Relaxed structures from a DFT study of Ge on Si's site next to interstitial C in Si (Fd-3m)

They can include metastable forms, forms that only their symmetry keeps from distorting, and reference structures, such as a clean host or a free molecule. Many lattices were held, and may come from another functional. Learned potentials proposed many of the starting structures, and made any amorphous part.

A supercell with the defect (1 C, 1 Ge and 215 Si atoms, charge -1, net moment 1 μB), relaxed in HSE06:
217
Lattice="16.3327 0 0 0 0 16.3327 0 -16.3327 0" pbc="T T T"
Si 11.704 -15.784 0.41
Si 14.128 -1.877 0.436
Si 0.657 -15.667 0.677
Si 6.136 -15.654 0.681
Si 8.94 -13.027 0.7
Si 3.401 -12.932 0.684
Si 14.275 -12.95 0.674
Si 0.679 -10.21 0.682
Si 6.146 -10.228 0.688
Si 11.571 -10.22 0.682
Si 3.387 -7.47 0.687
Si 8.849 -7.483 0.684
Si 14.288 -7.479 0.683
Si 6.128 -4.761 0.681
Si 0.614 -4.697 0.674
Si 11.585 -4.738 0.677
Si 3.395 -2.039 0.682
Si 8.87 -2.023 0.673
C 12.911 -0.669 0.972
Si 10.394 -14.48 2
Si 4.772 -14.291 2.04
Si 15.62 -14.322 2.05
Si 2.035 -11.574 2.048
Si 7.535 -11.619 2.023
Si 12.932 -11.583 2.044
Si 10.208 -8.856 2.04
Si 4.765 -8.849 2.037
Si 15.65 -8.845 2.04
Si 2 -6.083 2.027
Si 7.491 -6.118 2.048
Si 12.921 -6.118 2.043
Si 4.762 -3.401 2.04
Ge 15.489 -3.239 1.989
Si 2.036 -0.672 2.044
Si 7.499 -0.682 2.042
Si 10.239 -3.368 2.051
Si 12.727 -0.478 2.714
Si 8.903 -15.687 3.394
Si 3.404 -15.647 3.399
Si 11.603 -12.99 3.393
Si 0.662 -12.946 3.397
Si 6.146 -12.938 3.396
Si 3.405 -10.209 3.4
Si 8.856 -10.23 3.396
Si 14.291 -10.212 3.399
Si 0.674 -7.473 3.397
Si 6.126 -7.488 3.399
Si 11.563 -7.487 3.398
Si 3.389 -4.757 3.396
Si 8.863 -4.744 3.397
Si 14.254 -4.745 3.412
Si 0.662 -2.004 3.412
Si 6.129 -2.041 3.398
Si 14.392 -15.555 3.647
Si 11.469 -2.139 3.65
Si 7.519 -14.308 4.739
Si 10.226 -11.604 4.737
Si 2.04 -14.291 4.765
Si 4.776 -11.572 4.752
Si 15.65 -11.568 4.769
Si 7.489 -8.86 4.752
Si 2.042 -8.839 4.754
Si 12.929 -8.848 4.757
Si 4.755 -6.126 4.754
Si 10.207 -6.124 4.765
Si 15.642 -6.107 4.751
Si 2.023 -3.392 4.751
Si 7.483 -3.401 4.769
Si 4.765 -0.679 4.757
Si 12.944 -14.227 4.88
Si 12.932 -3.467 4.872
Si 10.139 -0.694 4.883
Si 15.717 -0.682 4.873
Si 6.138 -15.653 6.109
Si 3.408 -12.926 6.114
Si 8.855 -12.938 6.116
Si 0.685 -10.203 6.116
Si 6.127 -10.21 6.12
Si 11.57 -10.222 6.108
Si 3.403 -7.486 6.122
Si 8.843 -7.492 6.114
Si 14.288 -7.48 6.117
Si 0.676 -4.759 6.121
Si 6.118 -4.768 6.116
Si 3.396 -2.038 6.116
Si 11.567 -15.651 6.162
Si 0.725 -15.636 6.189
Si 14.303 -12.873 6.2
Si 11.553 -4.808 6.188
Si 8.786 -2.055 6.202
Si 14.298 -2.048 6.17
Si 4.774 -14.289 7.468
Si 10.202 -14.285 7.504
Si 15.665 -14.275 7.515
Si 2.048 -11.563 7.477
Si 7.49 -11.573 7.475
Si 12.927 -11.53 7.523
Si 10.206 -8.859 7.468
Si 4.765 -8.849 7.482
Si 15.653 -8.84 7.474
Si 12.93 -6.155 7.517
Si 2.04 -6.124 7.48
Si 7.479 -6.132 7.477
Si 4.755 -3.404 7.474
Si 10.191 -3.416 7.515
Si 15.662 -3.412 7.51
Si 2.072 -0.68 7.516
Si 7.444 -0.677 7.526
Si 12.93 -0.68 7.513
Si 6.125 -12.929 8.837
Si 3.405 -10.207 8.846
Si 8.846 -10.208 8.838
Si 0.681 -7.487 8.841
Si 6.124 -7.488 8.846
Si 11.563 -7.513 8.849
Si 3.403 -4.765 8.841
Si 3.429 -15.646 8.85
Si 8.835 -15.649 8.858
Si 14.298 -15.646 8.859
Si 0.697 -12.914 8.857
Si 11.566 -12.918 8.857
Si 14.296 -10.18 8.858
Si 8.831 -4.781 8.857
Si 14.292 -4.776 8.858
Si 0.693 -2.043 8.858
Si 6.095 -2.047 8.859
Si 11.563 -2.048 8.859
Si 2.064 -14.282 10.202
Si 7.475 -14.286 10.21
Si 12.931 -14.283 10.208
Si 4.766 -11.57 10.206
Si 10.203 -11.558 10.21
Si 15.661 -11.549 10.203
Si 2.042 -8.846 10.207
Si 7.486 -8.85 10.206
Si 12.929 -8.842 10.213
Si 4.763 -6.126 10.207
Si 10.198 -6.148 10.202
Si 15.655 -6.135 10.212
Si 2.051 -3.406 10.213
Si 7.465 -3.412 10.203
Si 12.929 -3.411 10.21
Si 4.758 -0.679 10.214
Si 10.2 -0.681 10.209
Si 15.66 -0.68 10.209
Si 0.701 -15.645 11.55
Si 14.297 -12.909 11.55
Si 11.561 -4.785 11.55
Si 8.826 -2.048 11.55
Si 6.107 -15.65 11.563
Si 11.566 -15.649 11.562
Si 3.412 -12.927 11.579
Si 8.838 -12.921 11.563
Si 0.684 -10.202 11.578
Si 6.126 -10.209 11.569
Si 11.566 -10.19 11.563
Si 3.401 -7.485 11.57
Si 8.843 -7.496 11.579
Si 14.292 -7.498 11.568
Si 0.687 -4.77 11.564
Si 6.118 -4.768 11.578
Si 3.414 -2.042 11.568
Si 14.292 -2.042 11.563
Si 4.766 -14.289 12.944
Si 10.199 -14.283 12.911
Si 15.669 -14.272 12.888
Si 2.046 -11.566 12.936
Si 7.484 -11.567 12.938
Si 12.934 -11.541 12.901
Si 4.764 -8.847 12.93
Si 10.206 -8.849 12.945
Si 15.653 -8.847 12.942
Si 2.042 -6.125 12.935
Si 7.482 -6.129 12.936
Si 12.924 -6.147 12.908
Si 4.765 -3.403 12.942
Si 10.189 -3.42 12.888
Si 15.658 -3.409 12.913
Si 2.063 -0.675 12.908
Si 7.457 -0.685 12.901
Si 12.928 -0.678 12.916
Si 8.804 -15.647 14.232
Si 14.316 -15.623 14.233
Si 11.563 -12.887 14.233
Si 14.292 -4.795 14.242
Si 11.54 -2.066 14.232
Si 0.711 -2.042 14.243
Si 3.4 -15.652 14.299
Si 0.68 -12.93 14.288
Si 6.133 -12.931 14.305
Si 3.406 -10.205 14.298
Si 8.848 -10.217 14.307
Si 14.291 -10.211 14.298
Si 0.68 -7.482 14.3
Si 6.121 -7.489 14.297
Si 11.569 -7.483 14.3
Si 3.4 -4.763 14.299
Si 8.847 -4.763 14.288
Si 6.128 -2.041 14.299
Si 12.944 -14.231 15.544
Si 10.151 -0.691 15.543
Si 15.643 -6.115 15.647
Si 2.033 -3.394 15.646
Si 12.915 -3.443 15.557
Si 15.695 -0.663 15.558
Si 2.029 -14.294 15.662
Si 7.502 -14.297 15.654
Si 4.766 -11.569 15.658
Si 10.212 -11.587 15.656
Si 15.65 -11.582 15.661
Si 2.041 -8.845 15.657
Si 7.486 -8.849 15.658
Si 12.929 -8.848 15.659
Si 4.762 -6.124 15.657
Si 10.212 -6.11 15.663
Si 7.5 -3.399 15.661
Si 4.764 -0.68 15.659
